Relaxed structures: Fm-3m Au(111) on P63mc CdSe(0001)A

9 cells of Au(111) on 4 of CdSe(0001)A, with [1-10] along [11-20]; the film is strained by −0.8% and −0.8% in the plane and +1.1% along its normal. The learned potential PET-MAD placed the film on the substrate, for up to three pairs of terminations. DFT then relaxed up to 6 Å on each side of the interface, with the rest of the substrate held and the rest of the film rigid, and the same atoms of each slab alone.

The interface (Au45Cd28Se28), relaxed in r2SCAN+rVV10:
101
Lattice="8.6569 0 0 -4.3285 7.4971 0 0 0 48" pbc="T T F"
Se 2.164 1.189 6.642
Se -0.056 5.033 6.645
Se 4.388 5.036 6.647
Cd 0.44 2.755 7.727
Cd 3.894 2.754 7.721
Cd 2.164 5.75 7.72
Cd -2.161 6.254 7.731
Se -0.002 2.505 10.319
Se 4.327 2.504 10.317
Se 2.164 6.253 10.315
Se -2.165 6.254 10.389
Cd 2.163 1.253 11.209
Cd 6.491 1.254 11.203
Cd -0.002 5.006 11.209
Cd 4.331 5.004 11.209
Se 2.164 1.25 13.858
Se 6.493 1.25 13.858
Se 0 4.998 13.858
Se 4.329 4.998 13.858
Cd 0 2.499 14.73
Cd 4.329 2.499 14.73
Cd -2.164 6.248 14.73
Cd 2.164 6.248 14.73
Se 0 2.499 17.383
Se 4.329 2.499 17.383
Se -2.164 6.248 17.383
Se 2.164 6.248 17.383
Cd 2.164 1.25 18.254
Cd 6.493 1.25 18.254
Cd 0 4.998 18.254
Cd 4.329 4.998 18.254
Se 2.164 1.25 20.907
Se 6.493 1.25 20.907
Se 0 4.998 20.907
Se 4.329 4.998 20.907
Cd 0 2.499 21.779
Cd 4.329 2.499 21.779
Cd -2.164 6.248 21.779
Cd 2.164 6.248 21.779
Se 0 2.499 24.431
Se 4.329 2.499 24.431
Se -2.164 6.248 24.431
Se 2.164 6.248 24.431
Cd 2.173 1.231 25.3
Cd 6.481 1.244 25.26
Cd -0.012 5.019 25.308
Cd 4.339 5.009 25.354
Se 2.225 1.091 27.93
Se 6.492 1.242 27.927
Se -0.083 5.141 27.938
Se 4.325 5.006 28.004
Cd 0.017 2.52 28.518
Cd 4.393 2.45 28.984
Cd 2.163 6.34 29.057
Cd -2.247 6.188 29.191
Se 2.004 3.617 30.11
Au 4.839 0.247 31.457
Au 7.727 0.237 31.512
Au 6.276 2.761 31.501
Au 1.945 0.233 31.637
Au -0.955 5.264 31.625
Au 4.873 5.283 31.633
Au 0.333 2.65 31.706
Au 3.567 2.644 31.791
Au 1.938 5.44 31.822
Au -1.004 1.949 34.042
Au 1.885 1.948 34.043
Au 4.802 1.932 34.096
Au -2.444 4.442 34.061
Au 3.346 4.448 34.057
Au 0.424 4.455 34.066
Au -3.899 6.96 34.057
Au -0.988 6.961 34.057
Au 1.884 6.973 34.087
Au 0.384 1.153 36.434
Au 3.269 1.153 36.434
Au 6.155 1.153 36.434
Au -1.059 3.652 36.434
Au 1.827 3.652 36.434
Au 4.712 3.652 36.434
Au -2.502 6.151 36.434
Au 0.384 6.151 36.434
Au 3.269 6.151 36.434
Au 1.827 0.316 38.834
Au 4.712 0.316 38.834
Au 7.598 0.316 38.834
Au 0.384 2.815 38.834
Au 3.27 2.815 38.834
Au 6.155 2.815 38.834
Au -1.059 5.314 38.834
Au 1.827 5.314 38.834
Au 4.712 5.314 38.834
Au -1.058 1.983 41.294
Au 1.828 1.983 41.294
Au 4.714 1.983 41.294
Au -2.5 4.482 41.294
Au 0.385 4.482 41.294
Au 3.271 4.482 41.294
Au -3.943 6.981 41.294
Au -1.058 6.981 41.294
Au 1.828 6.981 41.294

The strained slab of Fm-3m Au(111) alone (Au45), relaxed in r2SCAN+rVV10:
45
Lattice="8.6569 0 0 -4.3285 7.4971 0 0 0 23.04" pbc="T T F"
Au 1.954 0.244 6.727
Au 4.84 0.244 6.727
Au 7.726 0.244 6.727
Au 0.511 2.743 6.727
Au 3.397 2.743 6.727
Au 6.283 2.743 6.727
Au -0.931 5.242 6.727
Au 1.954 5.242 6.727
Au 4.84 5.242 6.727
Au -0.945 1.913 9.143
Au 1.941 1.913 9.143
Au 4.827 1.913 9.143
Au -2.388 4.412 9.143
Au 0.498 4.412 9.143
Au 3.384 4.412 9.143
Au -3.83 6.911 9.143
Au -0.945 6.911 9.143
Au 1.941 6.911 9.143
Au 0.458 1.099 11.524
Au 3.343 1.099 11.524
Au 6.229 1.099 11.524
Au -0.985 3.598 11.524
Au 1.9 3.598 11.524
Au 4.786 3.598 11.524
Au -2.428 6.097 11.524
Au 0.458 6.097 11.524
Au 3.343 6.097 11.524
Au 1.901 0.262 13.925
Au 4.786 0.262 13.925
Au 7.672 0.262 13.925
Au 0.458 2.76 13.925
Au 3.343 2.76 13.925
Au 6.229 2.76 13.925
Au -0.985 5.26 13.925
Au 1.901 5.26 13.925
Au 4.786 5.26 13.925
Au -0.984 1.929 16.384
Au 1.902 1.929 16.384
Au 4.787 1.929 16.384
Au -2.427 4.428 16.384
Au 0.459 4.428 16.384
Au 3.345 4.428 16.384
Au -3.869 6.927 16.384
Au -0.984 6.927 16.384
Au 1.902 6.927 16.384
